Relaxed structures from a DFT study of interstitial V in Al3V (I4/mmm)

They can include metastable forms and reference structures, such as a clean host or a free molecule. Learned potentials proposed many of the starting structures, and made any amorphous part.

A periodic cell (Al81V28), relaxed in r2SCAN:
109
Lattice="0 -11.2342 0 -11.2342 0 0 5.6171 -5.6171 -12.3617" pbc="T T T"
Al -0.01 -11.239 -12.359
Al -3.749 -7.5 -12.359
Al -3.747 -11.237 -12.345
V -1.877 -9.367 -12.342
Al -3.759 -13.266 -10.506
Al -5.776 -11.249 -10.506
Al -5.661 -15.03 -10.343
Al -1.852 -15.004 -10.314
Al 1.848 -14.995 -10.316
Al 3.694 -13.151 -10.343
Al -0.014 -13.1 -10.295
Al -1.888 -11.233 -10.269
Al 1.875 -11.241 -10.306
Al -3.743 -9.378 -10.269
Al 0.036 -9.354 -10.347
Al 3.72 -9.342 -10.314
Al -5.61 -7.504 -10.295
Al -1.864 -7.454 -10.347
Al 1.872 -7.479 -10.314
Al -3.751 -5.615 -10.306
Al 0.011 -5.618 -10.314
Al 3.729 -5.643 -10.316
V -4.277 -11.767 -8.656
V 3.731 -11.262 -8.261
Al -1.599 -9.089 -8.3
V -3.772 -3.759 -8.261
V -0.01 -14.97 -8.241
Al -5.891 -13.381 -8.181
Al -1.907 -13.073 -8.241
Al 1.851 -13.114 -8.243
V 0.013 -11.208 -8.221
Al -5.583 -9.397 -8.241
Al 1.893 -9.356 -8.24
V -7.48 -7.5 -8.241
V -3.717 -7.477 -8.221
V 0.093 -7.397 -8.235
Al -5.624 -5.639 -8.243
Al -1.866 -5.597 -8.24
Al 1.872 -5.618 -8.241
V 3.652 -3.838 -8.248
V -3.213 -10.703 -7.826
Al -3.747 -13.092 -6.213
Al 0.024 -13.129 -6.168
Al -5.602 -11.237 -6.213
Al 1.869 -11.229 -6.176
Al -7.476 -9.37 -6.188
Al -5.638 -7.466 -6.168
Al 1.897 -7.474 -6.167
Al -7.501 -5.618 -6.168
Al -3.739 -5.621 -6.176
Al 0.016 -5.593 -6.167
Al 1.873 -3.757 -6.168
Al -1.88 -3.732 -6.188
Al -7.526 -13.116 -6.136
Al 0.05 -9.319 -6.139
Al -1.829 -7.44 -6.139
Al -5.626 -3.782 -6.136
Al -1.714 -11.221 -5.976
Al -3.731 -9.204 -5.977
V -5.613 -13.103 -4.141
Al -7.48 -11.23 -4.123
Al -3.742 -11.233 -4.137
Al 0.052 -11.237 -4.057
V -9.34 -9.356 -4.111
V -5.62 -9.346 -4.103
V -1.844 -9.334 -4.074
Al -7.486 -7.481 -4.113
Al 0.02 -7.47 -4.098
Al -3.747 -7.438 -4.057
V -9.355 -5.611 -4.102
V -5.625 -5.6 -4.109
V -1.866 -5.596 -4.111
Al -7.493 -3.749 -4.098
Al -3.741 -3.736 -4.123
Al 0.009 -3.742 -4.113
V -9.344 -1.881 -4.109
V -1.856 -1.876 -4.103
Al -9.346 -11.251 -2.06
Al -5.614 -11.237 -2.071
Al -1.874 -11.242 -2.055
Al -7.483 -9.365 -2.071
Al -3.751 -9.364 -2.055
Al 0.002 -9.364 -2.06
Al -9.356 -7.489 -2.066
Al -1.874 -7.489 -2.06
Al -7.493 -5.616 -2.05
Al -3.761 -5.601 -2.06
Al 0.001 -5.611 -2.066
Al -9.36 -3.749 -2.05
Al -5.62 -3.743 -2.06
Al -1.875 -3.739 -2.071
Al -7.487 -1.875 -2.06
Al -3.747 -1.87 -2.071
Al -5.624 -7.488 -2.049
Al 0.002 -1.88 -2.049
Al -9.36 -9.415 -0.064
Al -1.925 -5.616 -0.064
Al -5.621 -9.372 -0.008
Al -1.893 -9.383 -0.022
V -7.487 -7.507 -0.017
V -3.767 -7.497 -0.01
V -0.029 -7.519 -0.046
V -3.763 -3.737 -0.011
V -0.017 -3.743 -0.018
Al -5.614 -1.869 -0.023
Al -1.882 -1.877 -0.008
V -7.482 -0.019 -0.012
V -3.752 -0.008 -0.019
V -0.007 -0.023 -0.01

A periodic cell (Al81V28), relaxed in r2SCAN:
109
Lattice="0 -11.2342 0 -11.2342 0 0 5.6171 -5.6171 -12.3617" pbc="T T T"
Al -3.745 -14.978 -12.349
V -5.61 -13.113 -12.337
V -1.88 -13.113 -12.337
Al -3.745 -11.255 -12.327
V -5.597 -9.388 -12.33
V -1.893 -9.388 -12.33
V 1.872 -9.418 -12.3
Al -3.745 -7.493 -12.35
Al -0.068 -7.5 -12.291
Al 3.812 -7.501 -12.291
V -5.601 -5.617 -12.34
V -1.888 -5.616 -12.341
Al -5.62 -14.971 -10.297
Al -1.87 -14.971 -10.297
Al 1.872 -14.973 -10.325
Al -3.745 -13.112 -10.273
Al -0.002 -13.115 -10.312
Al 3.746 -13.115 -10.312
Al -5.618 -11.242 -10.288
Al -1.872 -11.242 -10.288
Al 1.872 -11.248 -10.3
Al -3.745 -9.365 -10.3
Al 0 -9.375 -10.297
Al 3.745 -9.375 -10.297
Al -5.609 -7.477 -10.291
Al -1.881 -7.477 -10.291
Al 1.872 -7.487 -10.292
Al -3.745 -5.599 -10.3
Al -0.004 -5.605 -10.307
Al 3.749 -5.605 -10.307
V 0.012 -14.978 -8.265
V 3.733 -14.978 -8.265
Al 1.872 -13.105 -8.258
V 0.008 -11.226 -8.254
V 3.736 -11.226 -8.254
Al 1.872 -9.35 -8.253
Al -5.663 -9.34 -8.282
Al -1.826 -9.34 -8.282
V 0.017 -7.463 -8.268
V 3.728 -7.463 -8.268
V -3.745 -7.45 -8.271
Al 1.872 -5.605 -8.277
V -3.745 -14.957 -8.219
Al -5.639 -13.095 -8.228
Al -1.851 -13.094 -8.228
V -3.745 -11.208 -8.18
Al -5.627 -5.589 -8.236
Al -1.862 -5.589 -8.236
Al -3.745 -9.147 -6.454
Al -7.528 -13.105 -6.203
Al -3.745 -13.11 -6.225
Al 0.038 -13.105 -6.203
Al 1.872 -11.223 -6.209
Al -7.527 -9.339 -6.201
Al 0.037 -9.34 -6.201
Al 1.872 -7.468 -6.209
Al -5.688 -7.44 -6.188
Al -1.801 -7.441 -6.188
Al -7.518 -5.602 -6.208
Al -3.745 -5.617 -6.168
Al 0.028 -5.602 -6.208
Al -5.656 -3.74 -6.164
Al -1.833 -3.74 -6.164
Al 1.872 -3.744 -6.218
Al -5.662 -11.208 -6.137
Al -1.828 -11.208 -6.136
V -3.747 -10.347 -4.478
Al -3.744 -7.603 -4.154
Al -7.559 -11.213 -4.116
Al 0.069 -11.213 -4.116
V -5.803 -9.27 -4.139
V -1.687 -9.271 -4.139
V 1.872 -9.337 -4.122
Al -7.543 -7.456 -4.112
Al 0.053 -7.456 -4.112
V -9.362 -5.635 -4.117
V -5.634 -5.629 -4.118
V -1.856 -5.629 -4.118
Al -7.575 -3.815 -4.118
Al -3.745 -3.757 -4.121
Al 0.086 -3.816 -4.118
V -5.926 -1.965 -4.134
V -1.563 -1.966 -4.134
V 1.873 -1.886 -4.119
Al -3.744 -12.523 -3.812
Al -5.545 -11.282 -2.176
Al -1.944 -11.282 -2.175
Al -3.744 -9.358 -2.062
Al -5.641 -7.483 -2.067
Al -1.848 -7.483 -2.067
Al -3.745 -5.627 -2.072
Al -5.684 -3.771 -2.063
Al -1.805 -3.772 -2.063
Al -9.362 -11.231 -2.026
Al -7.491 -9.385 -2.047
Al 0.002 -9.385 -2.047
Al -9.362 -7.513 -2.031
Al -7.518 -5.639 -2.03
Al 0.028 -5.639 -2.03
Al -9.362 -3.757 -2.017
Al -7.516 -1.867 -2.04
Al 0.027 -1.868 -2.039
Al -3.745 -2.053 -1.628
Al -5.625 -9.383 -0.032
Al -1.865 -9.383 -0.032
V -3.745 -7.508 -0.025
Al -5.63 -5.64 -0.008
Al -1.86 -5.64 -0.008
V -3.745 -0.024 -0.002

A periodic cell (Al81V28), relaxed in r2SCAN:
109
Lattice="0 -11.2342 0 -11.2342 0 0 5.6171 -5.6171 -12.3617" pbc="T T T"
Al 0.005 -11.217 -12.355
Al 3.739 -11.217 -12.355
V -1.868 -9.335 -12.36
V 5.612 -9.335 -12.36
Al -3.745 -7.34 -12.284
V -3.745 -15.869 -11.654
Al -3.745 -13.23 -10.417
Al -5.698 -15.034 -10.279
Al -1.792 -15.034 -10.279
Al 1.872 -14.964 -10.295
Al -0.005 -13.1 -10.311
Al 3.749 -13.1 -10.311
Al -5.581 -11.256 -10.319
Al -1.909 -11.256 -10.319
Al 1.872 -11.253 -10.301
Al 0.009 -9.407 -10.291
Al 3.735 -9.407 -10.291
Al -3.745 -9.333 -10.304
Al -5.712 -7.527 -10.295
Al -1.778 -7.527 -10.295
Al 1.872 -7.534 -10.281
Al 0.057 -5.639 -10.298
Al 3.688 -5.639 -10.298
Al -3.745 -5.927 -9.854
Al -5.609 -13.122 -8.272
Al -1.882 -13.122 -8.271
V -3.745 -11.253 -8.264
V -3.745 -3.797 -8.282
V 0.008 -14.976 -8.242
V 3.736 -14.976 -8.242
Al 1.872 -13.104 -8.244
V 0 -11.251 -8.24
V 3.744 -11.251 -8.24
Al -5.633 -9.4 -8.243
Al -1.857 -9.4 -8.243
Al 1.872 -9.395 -8.227
V 0.026 -7.526 -8.22
V 3.718 -7.527 -8.22
Al -5.691 -5.654 -8.155
Al -1.8 -5.654 -8.155
Al 1.872 -5.625 -8.241
V -3.745 -7.575 -8.145
Al -7.484 -13.096 -6.191
Al -3.745 -13.106 -6.212
Al -0.007 -13.096 -6.191
Al -5.617 -11.248 -6.196
Al -1.874 -11.248 -6.196
Al 1.872 -11.242 -6.161
Al -7.493 -9.373 -6.177
Al -3.745 -9.383 -6.178
Al 0.002 -9.373 -6.177
Al -5.622 -7.506 -6.173
Al -1.868 -7.506 -6.173
Al 1.872 -7.495 -6.193
Al -7.502 -5.598 -6.181
Al -3.745 -5.616 -6.171
Al 0.012 -5.598 -6.181
Al -5.617 -3.735 -6.191
Al -1.873 -3.735 -6.191
Al 1.872 -3.716 -6.195
V -5.598 -9.349 -4.151
V -1.892 -9.349 -4.151
Al -7.45 -7.448 -4.174
Al -0.04 -7.448 -4.174
V 1.872 -5.533 -4.198
V -9.362 -13.078 -4.103
V -5.606 -13.102 -4.14
V -1.884 -13.102 -4.14
Al -7.479 -11.234 -4.119
Al -3.745 -11.236 -4.142
Al -0.012 -11.234 -4.119
V -9.362 -9.327 -4.055
Al -3.745 -7.466 -4.134
V -5.605 -5.581 -4.139
V -1.885 -5.581 -4.139
Al -7.481 -3.699 -4.125
Al -3.745 -3.727 -4.15
Al -0.009 -3.699 -4.125
Al -9.362 -7.094 -2.354
Al -7.288 -9.364 -2.159
Al -0.203 -9.364 -2.159
Al -5.562 -11.261 -2.07
Al -1.928 -11.261 -2.07
Al -3.745 -9.341 -2.087
Al -5.585 -7.434 -2.078
Al -1.905 -7.434 -2.078
Al -3.745 -5.579 -2.073
Al -7.409 -5.531 -2.07
Al -0.081 -5.531 -2.07
Al -5.596 -3.708 -2.075
Al -1.895 -3.708 -2.075
Al -3.745 -1.88 -2.082
Al -9.362 -11.229 -2.003
Al -9.362 -3.705 -2.046
Al -7.476 -1.855 -2.045
Al -0.014 -1.855 -2.045
Al -9.362 -8.892 -1.002
V -7.465 -7.468 -0.054
V -0.025 -7.468 -0.054
Al -5.572 -9.34 -0.004
Al -1.918 -9.34 -0.004
V -3.745 -7.463 -0.012
Al -9.362 -5.593 -0.014
V -3.745 -3.759 -0.003
Al -5.57 -1.896 0
Al -1.921 -1.896 0
V -7.314 -0.02 -0.003
V -3.745 -0.006 -0.005
V -0.176 -0.02 -0.003

A periodic cell (Al81V28), relaxed in r2SCAN:
109
Lattice="0 -11.2342 0 -11.2342 0 0 5.6171 -5.6171 -12.3617" pbc="T T T"
V 5.534 -5.719 -12.358
V -5.621 -13.143 -12.345
Al 0.283 -10.97 -12.306
V -1.89 -5.639 -12.345
V -2.394 -13.648 -11.948
Al -5.658 -15.032 -10.262
Al 1.868 -14.981 -10.311
Al -0.006 -13.114 -10.337
Al 3.757 -13.122 -10.3
Al -1.86 -11.259 -10.337
Al -5.632 -11.222 -10.292
Al 1.918 -11.235 -10.259
Al -3.728 -9.385 -10.311
Al 3.754 -9.36 -10.292
Al 0.018 -9.335 -10.259
Al -5.624 -7.524 -10.29
Al -1.869 -7.496 -10.3
Al 1.893 -7.499 -10.292
Al -3.779 -5.677 -10.262
Al 0.031 -5.651 -10.292
Al 3.73 -5.642 -10.29
Al -1.876 -15.148 -10.099
Al -3.894 -13.13 -10.099
Al -1.865 -13.119 -8.261
V 0.005 -11.248 -8.264
Al -5.66 -13.114 -8.18
Al 1.872 -13.12 -8.247
V -3.752 -11.241 -8.226
V 3.736 -11.236 -8.232
Al -5.617 -9.375 -8.236
Al -1.867 -9.381 -8.247
Al 1.886 -9.368 -8.221
V -7.487 -7.506 -8.225
V -3.742 -7.521 -8.234
V 0.018 -7.517 -8.232
Al -1.861 -5.679 -8.18
Al -5.628 -5.647 -8.221
Al 1.878 -5.636 -8.236
V -3.764 -3.783 -8.197
V 0.012 -3.771 -8.226
V 3.732 -3.761 -8.234
Al -7.496 -13.099 -6.184
Al -3.734 -13.109 -6.178
Al 0.006 -13.114 -6.194
Al -5.61 -11.237 -6.173
Al -1.861 -11.247 -6.194
Al 1.879 -11.241 -6.184
Al -7.482 -9.368 -6.173
Al -3.733 -9.378 -6.194
Al 0.012 -9.373 -6.184
Al -5.609 -7.505 -6.189
Al -1.846 -7.515 -6.184
Al 1.885 -7.501 -6.173
Al -7.486 -5.628 -6.189
Al -3.733 -5.628 -6.184
Al 0.016 -5.629 -6.173
Al -5.609 -3.752 -6.184
Al -1.856 -3.753 -6.178
Al 1.875 -3.751 -6.194
Al -3.683 -7.501 -4.187
V -5.579 -5.598 -4.17
Al -7.482 -3.702 -4.187
V -5.601 -13.094 -4.133
V -1.856 -13.109 -4.142
V 1.874 -13.098 -4.135
Al -7.476 -11.234 -4.12
Al -3.726 -11.24 -4.131
Al 0.006 -11.247 -4.146
V -9.348 -9.367 -4.103
V -5.591 -9.374 -4.141
V -1.845 -9.379 -4.135
Al -7.478 -7.496 -4.106
Al 0.019 -7.495 -4.12
V -1.841 -5.62 -4.133
V 1.879 -5.61 -4.141
Al -3.715 -3.734 -4.146
Al 0.013 -3.745 -4.131
Al -5.449 -7.485 -2.268
Al -7.466 -5.468 -2.268
Al -9.361 -11.28 -2.108
Al -1.863 -11.255 -2.076
Al -5.614 -11.23 -2.056
Al -3.711 -9.392 -2.076
Al -0.027 -9.38 -2.108
Al -1.866 -7.493 -2.068
Al -3.685 -5.583 -2.105
Al 0.023 -5.633 -2.056
Al -9.373 -3.729 -2.076
Al -5.564 -3.704 -2.105
Al -1.838 -3.738 -2.077
Al -7.474 -1.885 -2.068
Al -3.719 -1.857 -2.077
Al -0.002 -1.882 -2.076
Al -7.482 -9.356 -2.031
Al -9.337 -7.501 -2.031
V -6.949 -6.967 -0.419
Al -9.626 -9.645 -0.061
V -3.745 -11.234 -0.003
Al -1.884 -9.378 -0.001
Al -5.641 -9.337 -0.003
V -3.722 -7.472 -0.023
Al -9.318 -5.66 -0.003
Al -1.842 -5.62 -0.004
V -11.215 -3.764 -0.003
V -7.453 -3.741 -0.023
V -3.643 -3.661 -0.009
Al -9.359 -1.903 -0.001
Al -5.601 -1.861 -0.004
Al -1.863 -1.882 -0.003

A periodic cell (Al81V28), relaxed in r2SCAN:
109
Lattice="0 -11.2342 0 -11.2342 0 0 5.6171 -5.6171 -12.3617" pbc="T T T"
V -1.877 -16.849 -12.359
Al -5.776 -14.968 -10.524
Al -3.758 -12.95 -10.524
Al 3.694 -13.065 -10.361
Al -5.661 -11.186 -10.361
Al -1.864 -7.528 -10.364
Al 0.036 -5.628 -10.364
Al -1.888 -14.983 -10.286
Al 1.875 -14.975 -10.323
Al -0.014 -13.116 -10.312
Al -1.851 -11.212 -10.332
Al 1.847 -11.221 -10.333
Al -3.751 -9.367 -10.323
Al 0.011 -9.364 -10.332
Al 3.729 -9.339 -10.333
Al -5.611 -7.478 -10.312
Al 1.872 -7.503 -10.332
Al -3.743 -5.604 -10.286
Al 3.72 -5.641 -10.332
V -4.276 -14.45 -8.675
V 3.731 -14.954 -8.279
Al -1.907 -13.143 -8.259
Al 1.851 -13.102 -8.26
V -3.772 -11.223 -8.279
V -0.01 -11.246 -8.259
V 3.652 -11.144 -8.265
Al -1.866 -9.385 -8.257
Al 1.872 -9.364 -8.259
Al -5.624 -9.343 -8.26
V 0.092 -7.584 -8.252
V -7.48 -7.482 -8.259
Al -1.599 -5.893 -8.317
Al -5.584 -5.585 -8.259
Al 1.893 -5.626 -8.257
Al -5.891 -12.835 -8.199
V -3.718 -7.505 -8.239
V 0.013 -3.774 -8.239
V -3.214 -4.278 -7.842
Al -7.526 -13.1 -6.154
Al -3.747 -13.124 -6.231
Al 0.024 -13.088 -6.186
Al -1.88 -11.25 -6.205
Al -5.626 -11.2 -6.154
Al 1.872 -11.225 -6.186
Al -7.501 -9.364 -6.186
Al -3.739 -9.361 -6.194
Al 0.016 -9.389 -6.184
Al -5.639 -7.516 -6.186
Al -1.829 -7.542 -6.156
Al 1.897 -7.508 -6.184
Al 0.05 -5.663 -6.156
Al -7.476 -5.612 -6.205
Al 1.869 -3.753 -6.194
Al -5.602 -3.745 -6.231
Al -3.731 -5.778 -5.994
Al -1.714 -3.761 -5.994
V -5.613 -13.113 -4.158
Al -3.743 -3.749 -4.155
V -9.344 -13.101 -4.127
Al -7.493 -11.233 -4.115
Al -3.741 -11.246 -4.141
Al 0.009 -11.24 -4.13
V -9.355 -9.371 -4.119
V -5.625 -9.382 -4.127
V -1.866 -9.386 -4.129
Al -7.486 -7.501 -4.13
Al -3.747 -7.544 -4.074
Al 0.02 -7.512 -4.115
V -9.34 -5.626 -4.129
V -5.62 -5.636 -4.121
V -1.844 -5.648 -4.092
Al -7.48 -3.751 -4.141
Al 0.052 -3.745 -4.074
V -1.856 -1.872 -4.121
Al -9.36 -11.233 -2.068
Al -5.62 -11.239 -2.078
Al -1.875 -11.243 -2.089
Al -7.493 -9.366 -2.068
Al -3.762 -9.38 -2.078
Al 0.001 -9.37 -2.083
Al -9.356 -7.493 -2.083
Al -5.624 -7.494 -2.067
Al -1.875 -7.494 -2.078
Al -7.483 -5.617 -2.089
Al -3.752 -5.618 -2.072
Al 0.002 -5.617 -2.078
Al -9.346 -3.73 -2.078
Al -5.614 -3.745 -2.088
Al -1.874 -3.741 -2.072
Al -7.487 -1.872 -2.078
Al -3.747 -1.878 -2.088
Al 0.002 -1.868 -2.067
Al -1.925 -9.366 -0.081
V -0.029 -7.463 -0.064
Al -9.36 -5.567 -0.081
V -3.763 -11.244 -0.029
V -0.017 -11.239 -0.035
Al -9.365 -9.362 -0.001
Al -5.627 -9.36 -0.015
V -7.487 -7.475 -0.035
V -3.767 -7.485 -0.027
Al -5.621 -5.61 -0.025
Al -1.893 -5.599 -0.04
V -7.482 -3.729 -0.029
V -3.752 -3.74 -0.036
V -0.007 -3.725 -0.027
Al -9.367 -1.865 -0.015
Al -5.614 -1.878 -0.04
Al -1.882 -1.871 -0.025

A periodic cell (Al81V28), relaxed in r2SCAN:
109
Lattice="0 -11.2342 0 -11.2342 0 0 5.6171 -5.6171 -12.3617" pbc="T T T"
Al 0.056 -11.206 -12.359
Al 3.705 -11.206 -12.359
V -5.613 -9.384 -12.357
V -1.86 -9.384 -12.357
Al 0.014 -7.503 -12.352
Al 3.747 -7.503 -12.352
Al -3.736 -11.379 -12.281
V -3.736 -14.085 -11.651
Al -3.736 -5.49 -10.414
Al 1.881 -14.99 -10.292
Al -5.689 -14.919 -10.276
Al -1.784 -14.919 -10.276
Al 0.065 -13.08 -10.295
Al 3.696 -13.08 -10.295
Al -5.703 -11.192 -10.292
Al -1.77 -11.192 -10.292
Al 1.881 -11.186 -10.278
Al -3.736 -9.386 -10.301
Al 0.018 -9.313 -10.288
Al 3.744 -9.313 -10.288
Al -5.572 -7.463 -10.317
Al -1.9 -7.463 -10.317
Al 1.881 -7.466 -10.298
Al 0.004 -5.619 -10.308
Al 3.757 -5.619 -10.308
Al -3.736 -12.792 -9.851
V -3.736 -14.922 -8.279
V -3.736 -7.466 -8.261
Al -5.6 -5.597 -8.269
Al -1.873 -5.597 -8.269
Al -5.682 -13.065 -8.152
Al -1.791 -13.065 -8.152
Al 1.881 -13.095 -8.238
V 0.035 -11.193 -8.217
V 3.726 -11.193 -8.217
Al -5.625 -9.319 -8.24
Al -1.848 -9.319 -8.24
Al 1.881 -9.324 -8.224
V -7.482 -7.468 -8.237
V 0.009 -7.468 -8.237
Al 1.881 -5.615 -8.241
V 0.017 -3.743 -8.239
V 3.744 -3.743 -8.239
V -3.736 -11.144 -8.142
Al -7.493 -13.122 -6.178
Al -3.736 -13.104 -6.168
Al 0.02 -13.122 -6.178
Al -5.613 -11.213 -6.17
Al -1.86 -11.213 -6.17
Al 1.881 -11.224 -6.19
Al -7.484 -9.347 -6.174
Al -3.736 -9.337 -6.175
Al 0.011 -9.347 -6.174
Al -5.608 -7.471 -6.193
Al -1.865 -7.471 -6.193
Al 1.881 -7.477 -6.158
Al -7.475 -5.623 -6.188
Al -3.736 -5.613 -6.21
Al 0.002 -5.623 -6.188
Al -5.609 -3.75 -6.188
Al -1.864 -3.75 -6.188
Al 1.881 -3.769 -6.192
Al -7.441 -11.271 -4.171
Al -0.031 -11.271 -4.171
V 1.881 -1.952 -4.195
Al -3.736 -11.253 -4.132
V -9.353 -9.392 -4.052
V -5.59 -9.37 -4.149
V -1.883 -9.37 -4.149
Al -7.47 -7.485 -4.116
Al -3.736 -7.483 -4.139
Al -0.003 -7.485 -4.116
V -9.354 -5.641 -4.1
V -5.597 -5.617 -4.138
V -1.876 -5.617 -4.138
Al -7.473 -3.786 -4.122
Al -3.736 -3.758 -4.147
Al 0 -3.786 -4.122
V -5.597 -1.904 -4.136
V -1.876 -1.904 -4.136
Al -9.354 -11.625 -2.351
Al -7.279 -9.355 -2.157
Al -0.194 -9.355 -2.157
Al -5.577 -11.285 -2.075
Al -1.896 -11.285 -2.075
Al -3.736 -9.378 -2.084
Al -5.554 -7.458 -2.067
Al -1.919 -7.458 -2.067
Al -3.737 -5.605 -2.079
Al -5.587 -3.777 -2.072
Al -1.886 -3.777 -2.072
Al -7.4 -1.954 -2.067
Al -0.073 -1.954 -2.067
Al -3.736 -1.906 -2.07
Al -9.354 -7.49 -2.001
Al -7.467 -5.63 -2.042
Al -0.006 -5.63 -2.042
Al -9.354 -3.78 -2.043
Al -9.354 -9.827 -0.999
V -7.456 -11.251 -0.051
V -0.017 -11.251 -0.051
Al -5.564 -9.379 -0.001
Al -1.909 -9.379 -0.001
V -7.306 -7.465 0
V -3.736 -7.479 -0.002
V -0.167 -7.465 0
V -3.736 -3.726 0
Al -9.354 -1.892 -0.011
V -3.736 -0.022 -0.009

A periodic cell (Al81V28), relaxed in r2SCAN:
109
Lattice="0 -11.2342 0 -11.2342 0 0 5.6171 -5.6171 -12.3617" pbc="T T T"
Al -1.871 -11.235 -10.626
Al -1.872 -15.039 -10.37
Al -1.872 -7.43 -10.37
Al -5.63 -14.973 -10.316
Al 1.886 -14.973 -10.316
Al -3.72 -13.112 -10.28
Al -0.024 -13.113 -10.28
Al 3.745 -13.103 -10.316
Al -5.627 -11.234 -10.315
Al 1.882 -11.234 -10.315
Al -3.72 -9.356 -10.279
Al -0.024 -9.355 -10.28
Al 3.745 -9.366 -10.316
Al -5.63 -7.496 -10.316
Al 1.886 -7.495 -10.316
Al -3.784 -5.617 -10.306
Al 0.04 -5.617 -10.306
Al 3.745 -5.617 -10.325
Al -1.871 -13.549 -8.242
Al -5.667 -13.135 -8.242
Al 1.921 -13.135 -8.242
V -3.9 -11.234 -8.242
V -1.875 -11.234 -8.242
V 0.151 -11.234 -8.242
V 3.744 -11.234 -8.242
Al -5.667 -9.334 -8.242
Al 1.922 -9.334 -8.242
Al -1.871 -8.92 -8.242
V 3.745 -7.48 -8.242
V -3.829 -7.41 -8.242
V 0.085 -7.409 -8.242
Al -5.67 -5.617 -8.242
Al -1.872 -5.617 -8.242
Al 1.926 -5.617 -8.242
V -3.829 -3.825 -8.242
V 0.085 -3.825 -8.242
V 3.745 -3.754 -8.242
Al -7.49 -13.103 -6.167
Al -3.72 -13.113 -6.204
Al -0.024 -13.113 -6.204
Al -5.627 -11.234 -6.169
Al 1.882 -11.234 -6.169
Al -7.49 -9.366 -6.167
Al -3.72 -9.356 -6.204
Al -0.024 -9.355 -6.204
Al -5.63 -7.496 -6.168
Al 1.886 -7.495 -6.168
Al -7.489 -5.617 -6.159
Al -3.785 -5.617 -6.178
Al 0.04 -5.617 -6.178
Al -5.63 -3.739 -6.168
Al 1.886 -3.739 -6.168
Al -1.872 -7.43 -6.114
Al -1.872 -3.804 -6.114
Al -1.872 -11.234 -5.858
Al -7.489 -11.234 -4.116
Al -3.785 -11.234 -4.069
Al 0.041 -11.234 -4.069
V -9.355 -9.356 -4.109
V -5.624 -9.356 -4.109
V -1.872 -9.348 -4.098
Al -7.489 -7.49 -4.116
Al -3.759 -7.487 -4.114
Al 0.014 -7.487 -4.114
V -9.354 -5.617 -4.108
V -5.624 -5.617 -4.108
V -1.872 -5.617 -4.113
Al -7.489 -3.744 -4.115
Al -3.759 -3.748 -4.115
Al 0.014 -3.748 -4.114
V -9.355 -1.878 -4.109
V -5.624 -1.878 -4.109
V -1.872 -1.886 -4.098
Al -9.354 -11.234 -2.051
Al -5.625 -11.234 -2.052
Al -7.489 -9.361 -2.066
Al -3.748 -9.36 -2.054
Al 0.003 -9.36 -2.054
Al -9.365 -7.491 -2.068
Al -5.614 -7.491 -2.069
Al -1.872 -7.49 -2.056
Al -7.489 -5.617 -2.079
Al -3.736 -5.617 -2.071
Al -0.008 -5.617 -2.071
Al -9.365 -3.743 -2.068
Al -5.614 -3.743 -2.069
Al -1.872 -3.744 -2.056
Al -7.489 -1.873 -2.066
Al -3.748 -1.874 -2.054
Al 0.003 -1.874 -2.054
Al -1.872 -11.234 -2.043
Al -9.402 -5.617 -0.053
Al -5.576 -5.617 -0.054
V -7.489 -11.234 -0.009
V -3.737 -11.234 -0.014
V -0.007 -11.234 -0.014
Al -9.376 -9.365 -0.008
Al -5.603 -9.365 -0.008
Al -1.872 -9.361 -0.007
V -7.489 -7.503 -0.024
V -3.738 -7.495 -0.013
V -0.006 -7.495 -0.013
Al -1.872 -5.617 -0.006
V -7.489 -3.731 -0.024
V -3.738 -3.739 -0.013
V -0.006 -3.739 -0.013
Al -9.376 -1.87 -0.007
Al -5.603 -1.869 -0.008
Al -1.872 -1.873 -0.006
